Relaxed point defects in In2AsP (P-4m2)

Each is one defect in a periodic cell, named by the atoms that it adds and removes. Nearby atoms may have rearranged, and its site needn't be the most stable one. Unless it was free, the lattice is the bulk crystal's, which may come from another functional.

One interstitial Ne atom (As16In32NeP16), relaxed in r2SCAN+rVV10 with the lattice free:
65
Lattice="-8.4752 -8.4752 0 -8.4752 8.4752 0 25.4256 0 -11.9862" pbc="T T T"
Ne 19.043 -6.372 -11.985
As 16.913 -4.241 -11.985
As 21.174 -4.241 -11.985
As 12.699 -0.027 -11.985
As 16.926 -0.014 -11.985
As 21.161 -0.014 -11.985
As 25.388 -0.027 -11.985
As 16.926 4.221 -11.985
As 21.161 4.221 -11.985
In 12.668 -6.372 -10.446
In 8.444 -2.136 -10.44
In 12.692 -2.136 -10.44
In 16.919 -2.132 -10.44
In 8.369 2.104 -10.389
In 12.767 2.104 -10.389
In 16.943 2.104 -10.446
In 12.692 6.343 -10.44
P 10.568 -6.372 -8.981
P 6.331 -2.134 -8.984
P 10.568 -2.128 -8.992
P 14.806 -2.134 -8.984
P 6.276 2.104 -8.952
P 10.568 2.104 -8.982
P 14.86 2.104 -8.952
P 10.568 6.336 -8.992
In 6.34 -4.24 -7.523
In 10.568 -4.244 -7.542
In 2.093 -0.024 -7.542
In 6.321 -0.028 -7.523
In 10.568 -0.009 -7.538
In 14.815 -0.028 -7.523
In 6.321 4.235 -7.523
In 10.568 4.216 -7.538
As 4.214 -4.261 -5.996
As -0.018 -0.017 -5.987
As 4.203 -0.017 -5.987
As 8.447 -0.007 -5.996
As 12.689 -0.007 -5.996
As -0.018 4.225 -5.987
As 4.203 4.225 -5.987
As 8.447 4.214 -5.996
In -4.251 -2.125 -4.46
In -0.038 -2.143 -4.46
In 4.224 -2.143 -4.46
In -0.038 6.35 -4.46
In -0.035 -6.372 -4.441
In -4.254 2.104 -4.441
In -0.019 2.104 -4.446
In 4.205 2.104 -4.446
P -2.15 -6.372 -2.991
P 2.093 -2.188 -3.032
P -6.382 -2.08 -3.032
P -2.145 -2.134 -3
P -6.382 2.104 -3.003
P -2.139 2.104 -2.991
P 2.093 2.104 -3.001
P -2.145 6.341 -3
In -6.382 -4.172 -1.594
In 2.093 -0.096 -1.594
In -2.143 -4.248 -1.543
In -10.618 -0.02 -1.543
In -6.382 0.004 -1.537
In -2.146 -0.02 -1.543
In -6.382 4.203 -1.537
In -2.146 4.228 -1.543
